Relaxed structures: P213 RuSi(100) on I4/mmm Sr4As2O(001)

1 cell of RuSi(100) on 1 of Sr4As2O(001), with [001] along [010]; the film is strained by +2.9% and +2.9% in the plane and −2.9% along its normal. The learned potential PET-MAD placed the film on the substrate, for up to three pairs of terminations. DFT then relaxed up to 6 Å on each side of the interface, with the rest of the substrate held and the rest of the film rigid, and the same atoms of each slab alone.

The interface (6 As, 3 O, 20 Ru, 20 Si and 12 Sr atoms), relaxed in r2SCAN+rVV10:
61
Lattice="4.8388 0 0 0 4.8388 0 0 0 60.48" pbc="T T F"
Sr 0.001 0.007 7.666
As 2.416 2.415 8.199
O 0 4.838 10.27
Sr 2.418 0 10.396
Sr 4.836 2.42 10.398
As 2.419 2.419 12.654
Sr 0 0 13.264
Sr 2.419 2.419 15.766
As 0 0 16.376
Sr 2.419 0 18.591
Sr 0 2.419 18.591
O 2.419 2.419 18.591
As 0 0 20.806
Sr 2.419 2.419 21.415
Sr 0 0 23.917
As 2.419 2.419 24.527
O 0 0.014 26.579
Sr 2.421 0.017 26.684
Sr 4.821 2.434 26.692
As 2.352 2.441 28.917
Sr 0.15 0.031 29.531
Ru 2.109 2.665 31.49
Si 2.814 0.231 31.802
Si 4.488 2.574 32.359
Ru 0.493 0.255 32.614
Si 2.003 1.722 33.83
Ru 3.031 3.959 33.88
Si 0.407 4.131 34.772
Ru 4.193 1.532 34.896
Ru 1.775 2.666 36.066
Si 2.801 0.09 36.182
Si 4.404 2.495 37.036
Ru 0.594 0.255 37.159
Ru 3.017 3.931 38.346
Si 1.975 1.697 38.468
Si 0.39 4.109 39.32
Ru 4.194 1.514 39.441
Ru 1.779 2.672 40.63
Si 2.815 0.073 40.751
Si 4.404 2.495 41.601
Ru 0.594 0.255 41.724
Ru 3.017 3.931 42.912
Si 1.975 1.697 43.033
Si 0.39 4.109 43.885
Ru 4.194 1.514 44.006
Ru 1.779 2.672 45.196
Si 2.815 0.073 45.316
Si 4.404 2.495 46.167
Ru 0.594 0.255 46.289
Ru 3.017 3.931 47.477
Si 1.975 1.697 47.598
Si 0.389 4.105 48.439
Ru 4.193 1.528 48.571
Ru 1.79 2.668 49.754
Si 2.834 0.06 49.87
Ru 0.615 0.202 50.749
Si 4.386 2.539 50.726
Ru 2.921 3.989 52.055
Si 2.036 1.681 52.209
Si 0.437 3.9 52.848
Ru 4.458 1.599 52.873

The strained slab of P213 RuSi(100) alone (20 Ru and 20 Si atoms), relaxed in r2SCAN+rVV10:
40
Lattice="4.8388 0 0 0 4.8388 0 0 0 34.56" pbc="T T F"
Si 2.751 0.204 6.698
Ru 2.035 2.582 6.656
Si 4.457 2.576 7.361
Ru 0.475 0.273 7.557
Si 1.985 1.696 8.835
Ru 3.012 4 8.83
Si 0.389 4.169 9.72
Ru 4.176 1.559 9.854
Ru 1.75 2.696 11.021
Si 2.78 0.115 11.146
Si 4.382 2.525 11.999
Ru 0.572 0.285 12.121
Ru 2.995 3.961 13.309
Si 1.954 1.727 13.43
Si 0.368 4.139 14.282
Ru 4.172 1.544 14.403
Ru 1.758 2.702 15.593
Si 2.793 0.103 15.713
Si 4.382 2.525 16.564
Ru 0.572 0.285 16.687
Ru 2.995 3.961 17.874
Si 1.954 1.727 17.996
Si 0.368 4.139 18.848
Ru 4.172 1.544 18.968
Ru 1.758 2.702 20.158
Si 2.793 0.103 20.279
Si 4.382 2.525 21.129
Ru 0.572 0.285 21.252
Ru 2.995 3.961 22.439
Si 1.954 1.727 22.561
Si 0.368 4.135 23.402
Ru 4.171 1.558 23.533
Ru 1.768 2.698 24.717
Si 2.813 0.09 24.832
Ru 0.593 0.232 25.712
Si 4.364 2.569 25.689
Ru 2.899 4.019 27.018
Si 2.015 1.711 27.171
Ru 4.437 1.629 27.836
Si 0.416 3.93 27.811
